Relaxed surfaces of CuAlS2 (I-42d)

Miller indices refer to the conventional cell with roughly a = 5.3 Å, c = 10.4 Å. A slab's termination, or an adsorbate's site, needn't be the most stable one. Unless it was free, the lattice is the bulk crystal's, which may come from another functional.

A (110) slab with CO added as an adsorbate (6 Al, 1 C, 6 Cu, 1 O and 12 S atoms), relaxed in r2SCAN with the first 12 atoms held:
26
Lattice="6.4394 0 0 -2.0857 6.0923 0 0 0 23.5513" pbc="T T F"
S 2.217 5.285 5.479
S -0.012 2.25 5.881
Al 6.011 0.125 6.4
Cu 1.961 3.288 6.379
Cu 1.412 5.972 7.489
Al -1.001 3.061 7.715
S -0.907 5.318 7.665
S 3.325 2.222 7.798
Cu 0.043 0.002 9.519
S 0.056 2.309 9.597
Al 2.218 2.992 9.619
S 2.23 5.26 9.579
Al 1.175 6.045 11.433
S 3.274 2.216 11.464
Cu -0.994 3.039 11.54
S -0.983 5.349 11.454
Al 0.047 0.009 13.329
S 2.271 5.309 13.271
S 0.152 2.266 13.385
Cu 2.443 3.002 13.524
Al 4.938 3.144 14.608
S -1.071 5.254 15.155
Cu 1.212 5.946 15.279
S 3.235 2.149 15.456
C 1.959 5.225 16.791
O 2.379 4.932 17.803

A (110) slab with CO added as an adsorbate (6 Al, 1 C, 6 Cu, 1 O and 12 S atoms), relaxed in r2SCAN with the first 12 atoms held:
26
Lattice="6.4394 0 0 -2.0857 6.0923 0 0 0 23.5513" pbc="T T F"
S 2.217 5.285 5.479
S -0.012 2.25 5.881
Al 6.011 0.125 6.4
Cu 1.961 3.288 6.379
Cu 1.412 5.972 7.489
Al -1.001 3.061 7.715
S -0.907 5.318 7.665
S 3.325 2.222 7.798
Cu 0.043 0.002 9.519
S 0.056 2.309 9.597
Al 2.218 2.992 9.619
S 2.23 5.26 9.579
Al 1.18 6.048 11.436
S 3.261 2.222 11.481
Cu -1.024 3.056 11.488
S -0.983 5.36 11.459
Al 0.036 0.011 13.329
S 2.275 5.272 13.267
S 0.08 2.278 13.356
Cu 2.351 2.907 13.527
Cu 3.043 0.327 14.669
Al 5.182 3.152 14.934
S -1.024 5.367 15.185
S 3.254 2.338 15.543
C -0.203 2.505 16.666
O 0.175 2.095 17.642

A (110) slab (6 Al, 6 Cu and 12 S atoms), relaxed in HSE06+D4 with the first 12 atoms held:
24
Lattice="6.4394 0 0 -2.0857 6.0923 0 0 0 23.5513" pbc="T T F"
S 2.217 5.285 5.479
S -0.012 2.25 5.881
Al 6.011 0.125 6.4
Cu 1.961 3.288 6.379
Cu 1.412 5.972 7.489
Al -1.001 3.061 7.715
S -0.907 5.318 7.665
S 3.325 2.222 7.798
Cu 0.043 0.002 9.519
S 0.056 2.309 9.597
Al 2.218 2.992 9.619
S 2.23 5.26 9.579
S -0.974 5.367 11.448
Al 1.174 6.047 11.406
S 3.263 2.208 11.451
Cu -1.013 3.058 11.503
S 2.292 5.275 13.199
Al 0.034 0.019 13.3
S 0.119 2.267 13.364
Cu 2.399 2.942 13.517
Al 4.975 3.173 14.632
Cu 3.026 0.232 14.654
S -1.07 5.296 15.125
S 3.261 2.261 15.526

A (110) slab with CO added as an adsorbate (6 Al, 1 C, 6 Cu, 1 O and 12 S atoms), relaxed in HSE06+D4 with the first 12 atoms held:
26
Lattice="6.4394 0 0 -2.0857 6.0923 0 0 0 23.5513" pbc="T T F"
S 2.217 5.285 5.479
S -0.012 2.25 5.881
Al 6.011 0.125 6.4
Cu 1.961 3.288 6.379
Cu 1.412 5.972 7.489
Al -1.001 3.061 7.715
S -0.907 5.318 7.665
S 3.325 2.222 7.798
Cu 0.043 0.002 9.519
S 0.056 2.309 9.597
Al 2.218 2.992 9.619
S 2.23 5.26 9.579
Al 1.182 6.054 11.409
S 3.257 2.214 11.455
Cu -1.032 3.068 11.471
S -0.967 5.373 11.451
S 2.291 5.284 13.215
Al 0.037 0.018 13.294
S 0.082 2.273 13.336
Cu 2.35 2.942 13.488
Cu 3.057 0.302 14.656
Al 5.16 3.15 14.872
S -1.039 5.353 15.14
S 3.26 2.341 15.512
C -0.144 2.529 16.618
O 0.29 2.136 17.568

A (110) slab with H added as an adsorbate (6 Al, 6 Cu, 1 H and 12 S atoms, net moment 1 μB), relaxed in r2SCAN with the first 12 atoms held:
25
Lattice="6.4394 0 0 -2.0857 6.0923 0 0 0 23.5513" pbc="T T F"
S 2.217 5.285 5.479
S -0.012 2.25 5.881
Al 6.011 0.125 6.4
Cu 1.961 3.288 6.379
Cu 1.412 5.972 7.489
Al -1.001 3.061 7.715
S -0.907 5.318 7.665
S 3.325 2.222 7.798
Cu 0.043 0.002 9.519
S 0.056 2.309 9.597
Al 2.218 2.992 9.619
S 2.23 5.26 9.579
Al 1.163 6.041 11.439
S 3.282 2.226 11.462
Cu -0.995 3.019 11.509
S -0.988 5.338 11.462
S 2.263 5.276 13.278
S 0.091 2.241 13.351
Al -2.009 6.071 13.378
Cu 2.333 2.919 13.464
Cu 2.982 0.199 14.772
S -1.046 5.291 15.225
S 3.425 2.249 15.27
Al -0.893 3.002 15.312
H -0.011 2.588 16.545

A (110) slab with H added as an adsorbate (6 Al, 6 Cu, 1 H and 12 S atoms, net moment 1 μB), relaxed in r2SCAN with the first 12 atoms held:
25
Lattice="6.4394 0 0 -2.0857 6.0923 0 0 0 23.5513" pbc="T T F"
S 2.217 5.285 5.479
S -0.012 2.25 5.881
Al 6.011 0.125 6.4
Cu 1.961 3.288 6.379
Cu 1.412 5.972 7.489
Al -1.001 3.061 7.715
S -0.907 5.318 7.665
S 3.325 2.222 7.798
Cu 0.043 0.002 9.519
S 0.056 2.309 9.597
Al 2.218 2.992 9.619
S 2.23 5.26 9.579
S 3.291 2.189 11.411
Al 1.201 6.039 11.433
S -0.959 5.38 11.471
Cu -0.977 3.074 11.691
H 4.231 3.56 13.258
S 2.314 5.413 13.302
Al 0.148 0.03 13.416
S 0.335 2.293 13.471
Cu 2.65 3.057 13.643
Al 5.098 3.24 14.692
Cu 3.078 0.331 14.797
S -0.956 5.368 15.279
S 3.42 2.287 15.72

A (110) slab with H added as an adsorbate (6 Al, 6 Cu, 1 H and 12 S atoms, net moment 1 μB), relaxed in r2SCAN with the first 12 atoms held:
25
Lattice="6.4394 0 0 -2.0857 6.0923 0 0 0 23.5513" pbc="T T F"
S 2.217 5.285 5.479
S -0.012 2.25 5.881
Al 6.011 0.125 6.4
Cu 1.961 3.288 6.379
Cu 1.412 5.972 7.489
Al -1.001 3.061 7.715
S -0.907 5.318 7.665
S 3.325 2.222 7.798
Cu 0.043 0.002 9.519
S 0.056 2.309 9.597
Al 2.218 2.992 9.619
S 2.23 5.26 9.579
Al 1.169 6.041 11.425
S 3.27 2.215 11.475
Cu -0.998 3.047 11.534
S -0.99 5.357 11.46
S 2.272 5.281 13.245
Al 0.034 0.012 13.344
S 0.125 2.272 13.397
Cu 2.446 2.959 13.545
Al 4.973 3.187 14.676
Cu 3.222 0.099 15.053
S -1.054 5.303 15.169
S 3.226 2.278 15.545
H 1.9 5.586 16.224

A (110) slab with H added as an adsorbate (6 Al, 6 Cu, 1 H and 12 S atoms, net moment 1 μB), relaxed in r2SCAN with the first 12 atoms held:
25
Lattice="6.4394 0 0 -2.0857 6.0923 0 0 0 23.5513" pbc="T T F"
S 2.217 5.285 5.479
S -0.012 2.25 5.881
Al 6.011 0.125 6.4
Cu 1.961 3.288 6.379
Cu 1.412 5.972 7.489
Al -1.001 3.061 7.715
S -0.907 5.318 7.665
S 3.325 2.222 7.798
Cu 0.043 0.002 9.519
S 0.056 2.309 9.597
Al 2.218 2.992 9.619
S 2.23 5.26 9.579
S 3.318 2.207 11.42
Al 1.149 6.04 11.42
S -1.003 5.348 11.483
Cu -0.922 3.031 11.59
Cu 2.495 3.12 13.344
S 2.234 5.4 13.302
Al 0.063 0.035 13.385
S 0.177 2.287 13.493
Al 4.72 3.086 14.568
Cu 2.999 0.132 14.966
S -1.127 5.225 15.224
S 4.14 1.589 16.264
H 3.158 2.367 16.757

A (110) slab with H added as an adsorbate (6 Al, 6 Cu, 1 H and 12 S atoms, net moment 1 μB), relaxed in HSE06+D4 with the first 12 atoms held:
25
Lattice="6.4394 0 0 -2.0857 6.0923 0 0 0 23.5513" pbc="T T F"
S 2.217 5.285 5.479
S -0.012 2.25 5.881
Al 6.011 0.125 6.4
Cu 1.961 3.288 6.379
Cu 1.412 5.972 7.489
Al -1.001 3.061 7.715
S -0.907 5.318 7.665
S 3.325 2.222 7.798
Cu 0.043 0.002 9.519
S 0.056 2.309 9.597
Al 2.218 2.992 9.619
S 2.23 5.26 9.579
S 3.28 2.218 11.434
Al 1.154 6.055 11.398
Cu -0.998 3.038 11.497
S -0.981 5.347 11.457
S 2.261 5.305 13.238
S 0.105 2.235 13.33
Al -2.017 6.083 13.335
Cu 2.343 2.959 13.418
Cu 2.983 0.174 14.769
S 3.459 2.225 15.203
S -1.074 5.272 15.18
Al -0.86 2.994 15.261
H 0.006 2.613 16.517
